Relaxed crystal structures

Zn2Sn2AsP3 (C2), relaxed in HSE06:
{"group": "C2", "cell": {"a": 12.795, "b": 5.715, "c": 5.727, "beta": 116.51}, "sites": [["Zn", "4c", 0.1291, 0, 0.8695], ["Sn", "4c", 0.1258, 0.512, 0.3794], ["As", "2a", 0, 0.233, 0], ["P", "2b", 0, 0.7756, 0.5], ["P", "4c", 0.2501, 0.2585, 0.7653]]}

ZnAlSbTe (Pmn21), relaxed in HSE06:
{"group": "Pmn2_1", "cell": {"a": 4.359, "b": 8.709, "c": 6.151}, "sites": [["Zn", "2a", 0, 0.1343, 0], ["Al", "2a", 0, 0.6202, -0.0061], ["Sb", "2a", 0, 0.3734, 0.7407], ["Te", "2a", 0, 0.8769, 0.7561]]}

ZnHfN2 (Pna21), relaxed in HSE06:
{"group": "Pna2_1", "cell": {"a": 5.995, "b": 6.808, "c": 5.287}, "sites": [["Zn", "4a", 0.0834, 0.6245, 0], ["Hf", "4a", 0.0933, 0.1264, -0.002], ["N", "4a", 0.0794, 0.12, 0.387], ["N", "4a", 0.0777, 0.6277, 0.39]]}
